Relaxed structures from a DFT study of Si3H8 adsorbed on Si-terminated hexagonal MoSi2(10-11)

They can include metastable forms and reference structures, such as a clean host or a free molecule. Learned potentials proposed many of the starting structures, and made any amorphous part.

A slab (H8Mo18Si45), relaxed in rev-vdW-DF2 with the first 27 atoms held:
71
Lattice="10.3614 0 0 -1.1248 10.3002 0 0 0 25" pbc="T T F"
Si 4.466 0.665 6
Si 9.451 2.389 6.018
Si 7.545 4.098 6
Si 2.169 5.822 6.018
Si 0.262 7.532 6
Si 5.248 9.255 6.018
Si 1.502 1.751 6.596
Si 4.58 5.184 6.596
Si 7.659 8.617 6.596
Si 7.383 1.099 7.139
Mo 5.476 2.832 7.148
Si 0.1 4.532 7.139
Mo 8.555 6.265 7.148
Si 3.179 7.965 7.139
Mo 1.273 9.699 7.148
Mo 9.818 0.487 7.717
Mo 2.536 3.92 7.717
Mo 5.614 7.354 7.717
Si 3.408 1.566 8.296
Mo 8.417 3.292 8.287
Si 6.487 4.999 8.296
Mo 1.134 6.726 8.287
Si -0.796 8.433 8.296
Mo 4.213 10.159 8.287
Si 0.491 2.657 8.839
Si 3.57 6.09 8.839
Si 6.649 9.524 8.839
Si 1.391 0.372 9.375
Si 6.366 2.104 9.43
Si 4.47 3.805 9.371
Si 9.445 5.541 9.427
Si 7.548 7.239 9.375
Si 2.161 8.971 9.432
Si 8.774 1.474 10.074
Si 1.489 4.914 10.083
Si 4.566 8.35 10.088
Mo 2.341 2.557 10.481
Mo 5.422 5.992 10.478
Mo 8.5 9.421 10.48
Si 4.275 0.84 10.589
Si 7.351 4.277 10.587
Si 0.072 7.705 10.591
Mo 6.706 0.194 11.191
Mo 9.783 3.626 11.161
Mo 2.501 7.057 11.184
Mo 5.257 3.055 11.606
Mo 8.339 6.483 11.614
Mo 1.055 9.921 11.616
Si 0.31 1.282 11.842
Si 3.394 4.711 11.833
Si 6.479 8.146 11.839
Si 7.659 2.408 12.216
Si 0.377 5.83 12.23
Si 3.453 9.278 12.238
Si 8.786 0.013 12.831
Si 3.232 1.739 12.826
Si 1.483 3.45 12.832
Si 6.29 5.162 12.82
Si 4.574 6.885 12.831
Si 9.387 8.596 12.825
H 8.162 2.892 14.275
H -0.183 5.511 15.382
H 4.916 4.056 15.746
H 7.942 6.416 15.709
H 5.239 1.641 15.761
Si 8.005 3.212 15.758
Si 8.896 5.354 16.138
Si 5.736 2.941 16.304
H 8.826 2.185 16.479
H 9.178 5.507 17.598
H 5.597 2.933 17.792

A slab (H8Mo18Si45), relaxed in rev-vdW-DF2 with the first 27 atoms held:
71
Lattice="10.3614 0 0 -1.1248 10.3002 0 0 0 25" pbc="T T F"
Si 4.466 0.665 6
Si 9.451 2.389 6.018
Si 7.545 4.098 6
Si 2.169 5.822 6.018
Si 0.262 7.532 6
Si 5.248 9.255 6.018
Si 1.502 1.751 6.596
Si 4.58 5.184 6.596
Si 7.659 8.617 6.596
Si 7.383 1.099 7.139
Mo 5.476 2.832 7.148
Si 0.1 4.532 7.139
Mo 8.555 6.265 7.148
Si 3.179 7.965 7.139
Mo 1.273 9.699 7.148
Mo 9.818 0.487 7.717
Mo 2.536 3.92 7.717
Mo 5.614 7.354 7.717
Si 3.408 1.566 8.296
Mo 8.417 3.292 8.287
Si 6.487 4.999 8.296
Mo 1.134 6.726 8.287
Si -0.796 8.433 8.296
Mo 4.213 10.159 8.287
Si 0.491 2.657 8.839
Si 3.57 6.09 8.839
Si 6.649 9.524 8.839
Si 1.391 0.373 9.374
Si 6.364 2.104 9.431
Si 4.47 3.806 9.375
Si 9.444 5.539 9.43
Si 7.549 7.24 9.373
Si 2.16 8.972 9.43
Si 8.767 1.48 10.085
Si 1.486 4.914 10.084
Si 4.564 8.349 10.087
Mo 2.343 2.558 10.477
Mo 5.421 5.992 10.478
Mo 8.5 9.425 10.476
Si 4.275 0.84 10.593
Si 7.354 4.274 10.59
Si 0.07 7.706 10.592
Mo 6.704 0.191 11.182
Mo 9.782 3.623 11.171
Mo 2.5 7.059 11.176
Mo 5.259 3.055 11.617
Mo 8.339 6.489 11.614
Mo 1.056 9.921 11.615
Si 0.318 1.282 11.834
Si 3.395 4.715 11.835
Si 6.475 8.146 11.833
Si 7.662 2.408 12.234
Si 0.378 5.835 12.232
Si 3.454 9.269 12.236
Si 8.777 0.019 12.828
Si 3.223 1.741 12.827
Si 1.489 3.455 12.826
Si 6.307 5.175 12.824
Si 4.565 6.884 12.831
Si 9.384 8.606 12.824
H 9.268 4.223 14.758
H 0.95 7.449 14.966
H 2.273 5.476 15.481
H 7.578 7.545 15.452
Si 1.093 6.292 15.907
Si 9.476 5.021 16.008
H 6.352 5.647 16.35
Si 7.632 6.415 16.428
H 9.612 4.053 17.144
H 1.358 6.839 17.274
H 7.768 6.983 17.804

A slab (H8Mo18Si45), relaxed in rev-vdW-DF2 with the first 27 atoms held:
71
Lattice="10.3614 0 0 -1.1248 10.3002 0 0 0 25" pbc="T T F"
Si 4.466 0.665 6
Si 9.451 2.389 6.018
Si 7.545 4.098 6
Si 2.169 5.822 6.018
Si 0.262 7.532 6
Si 5.248 9.255 6.018
Si 1.502 1.751 6.596
Si 4.58 5.184 6.596
Si 7.659 8.617 6.596
Si 7.383 1.099 7.139
Mo 5.476 2.832 7.148
Si 0.1 4.532 7.139
Mo 8.555 6.265 7.148
Si 3.179 7.965 7.139
Mo 1.273 9.699 7.148
Mo 9.818 0.487 7.717
Mo 2.536 3.92 7.717
Mo 5.614 7.354 7.717
Si 3.408 1.566 8.296
Mo 8.417 3.292 8.287
Si 6.487 4.999 8.296
Mo 1.134 6.726 8.287
Si -0.796 8.433 8.296
Mo 4.213 10.159 8.287
Si 0.491 2.657 8.839
Si 3.57 6.09 8.839
Si 6.649 9.524 8.839
Si 1.391 0.372 9.371
Si 6.366 2.107 9.427
Si 4.47 3.806 9.375
Si 9.443 5.537 9.432
Si 7.549 7.239 9.375
Si 2.162 8.97 9.43
Si 8.771 1.48 10.083
Si 1.487 4.917 10.088
Si 4.57 8.341 10.074
Mo 2.344 2.559 10.478
Mo 5.421 5.988 10.48
Mo 8.499 9.424 10.481
Si 4.272 0.843 10.587
Si 7.354 4.271 10.591
Si 0.071 7.707 10.589
Mo 6.704 0.193 11.162
Mo 9.784 3.624 11.184
Mo 2.503 7.06 11.191
Mo 5.261 3.05 11.614
Mo 8.338 6.488 11.616
Mo 1.054 9.922 11.606
Si 0.316 1.277 11.833
Si 3.4 4.712 11.839
Si 6.468 8.149 11.842
Si 7.659 2.396 12.229
Si 0.374 5.844 12.238
Si 3.455 9.274 12.216
Si 8.766 0.017 12.832
Si 3.211 1.729 12.82
Si 1.495 3.452 12.831
Si 6.308 5.162 12.825
Si 4.583 6.88 12.831
Si 9.39 8.606 12.826
H 3.96 9.767 14.278
H 7.126 2.079 15.368
H 4.896 3.001 15.695
H 1.853 0.665 15.754
H 1.033 8.547 15.786
Si 3.811 10.097 15.76
Si 5.844 1.933 16.127
Si 1.543 9.848 16.317
H 4.627 9.068 16.483
H 6.13 2.091 17.586
H 1.41 9.852 17.805

A slab (H8Mo18Si45), relaxed in rev-vdW-DF2 with the first 27 atoms held:
71
Lattice="10.3614 0 0 -1.1248 10.3002 0 0 0 25" pbc="T T F"
Si 4.466 0.665 6
Si 9.451 2.389 6.018
Si 7.545 4.098 6
Si 2.169 5.822 6.018
Si 0.262 7.532 6
Si 5.248 9.255 6.018
Si 1.502 1.751 6.596
Si 4.58 5.184 6.596
Si 7.659 8.617 6.596
Si 7.383 1.099 7.139
Mo 5.476 2.832 7.148
Si 0.1 4.532 7.139
Mo 8.555 6.265 7.148
Si 3.179 7.965 7.139
Mo 1.273 9.699 7.148
Mo 9.818 0.487 7.717
Mo 2.536 3.92 7.717
Mo 5.614 7.354 7.717
Si 3.408 1.566 8.296
Mo 8.417 3.292 8.287
Si 6.487 4.999 8.296
Mo 1.134 6.726 8.287
Si -0.796 8.433 8.296
Mo 4.213 10.159 8.287
Si 0.491 2.657 8.839
Si 3.57 6.09 8.839
Si 6.649 9.524 8.839
Si 1.391 0.373 9.374
Si 6.365 2.105 9.431
Si 4.47 3.806 9.373
Si 9.444 5.539 9.429
Si 7.548 7.239 9.372
Si 2.161 8.972 9.431
Si 8.769 1.481 10.084
Si 1.489 4.911 10.08
Si 4.566 8.348 10.086
Mo 2.344 2.556 10.477
Mo 5.42 5.991 10.479
Mo 8.5 9.425 10.478
Si 4.275 0.839 10.591
Si 7.353 4.275 10.589
Si 0.07 7.709 10.587
Mo 6.704 0.192 11.184
Mo 9.785 3.627 11.181
Mo 2.498 7.056 11.179
Mo 5.26 3.055 11.614
Mo 8.337 6.488 11.609
Mo 1.055 9.92 11.616
Si 0.315 1.28 11.836
Si 3.396 4.714 11.836
Si 6.477 8.147 11.835
Si 7.66 2.409 12.23
Si 0.374 5.84 12.225
Si 3.454 9.272 12.234
Si 8.779 0.02 12.832
Si 3.231 1.738 12.826
Si 1.495 3.447 12.822
Si 6.307 5.17 12.826
Si 4.573 6.886 12.831
Si 9.38 8.6 12.822
H 0.501 5.954 14.721
H 8.014 3.528 14.906
H -0.25 2.449 15.491
H 7.425 7.232 15.517
Si 9.143 3.515 15.891
Si -0.21 5.635 16.013
Si 8.556 7.293 16.49
H 9.169 8.655 16.451
H 0.831 5.614 17.091
H 8.584 3.181 17.237
H 8.022 7.041 17.863

A slab (H8Mo18Si45), relaxed in rev-vdW-DF2 with the first 27 atoms held:
71
Lattice="10.3614 0 0 -1.1248 10.3002 0 0 0 25" pbc="T T F"
Si 4.466 0.665 6
Si 9.451 2.389 6.018
Si 7.545 4.098 6
Si 2.169 5.822 6.018
Si 0.262 7.532 6
Si 5.248 9.255 6.018
Si 1.502 1.751 6.596
Si 4.58 5.184 6.596
Si 7.659 8.617 6.596
Si 7.383 1.099 7.139
Mo 5.476 2.832 7.148
Si 0.1 4.532 7.139
Mo 8.555 6.265 7.148
Si 3.179 7.965 7.139
Mo 1.273 9.699 7.148
Mo 9.818 0.487 7.717
Mo 2.536 3.92 7.717
Mo 5.614 7.354 7.717
Si 3.408 1.566 8.296
Mo 8.417 3.292 8.287
Si 6.487 4.999 8.296
Mo 1.134 6.726 8.287
Si -0.796 8.433 8.296
Mo 4.213 10.159 8.287
Si 0.491 2.657 8.839
Si 3.57 6.09 8.839
Si 6.649 9.524 8.839
Si 1.391 0.372 9.372
Si 6.365 2.106 9.429
Si 4.47 3.806 9.374
Si 9.444 5.538 9.431
Si 7.549 7.239 9.374
Si 2.161 8.972 9.431
Si 8.77 1.48 10.082
Si 1.487 4.916 10.087
Si 4.567 8.344 10.079
Mo 2.343 2.559 10.479
Mo 5.421 5.99 10.479
Mo 8.501 9.424 10.477
Si 4.272 0.843 10.589
Si 7.353 4.274 10.59
Si 0.071 7.707 10.591
Mo 6.705 0.192 11.172
Mo 9.782 3.624 11.181
Mo 2.501 7.06 11.187
Mo 5.259 3.052 11.614
Mo 8.337 6.488 11.616
Mo 1.055 9.922 11.611
Si 0.317 1.28 11.833
Si 3.399 4.713 11.837
Si 6.471 8.147 11.836
Si 7.658 2.403 12.226
Si 0.374 5.841 12.236
Si 3.455 9.276 12.223
Si 8.773 0.017 12.821
Si 3.219 1.732 12.827
Si 1.493 3.453 12.83
Si 6.305 5.165 12.827
Si 4.578 6.883 12.827
Si 9.388 8.606 12.826
H 3.86 9.874 14.507
H 7.669 2.025 15.141
H 6.965 8.28 15.491
H 5.529 3.006 15.745
Si 4.373 10.097 15.913
Si 6.498 1.918 16.07
H 5.11 7.038 16.464
Si 5.836 8.343 16.467
H 3.182 10.062 16.822
H 6.995 2.106 17.468
H 6.39 8.585 17.834
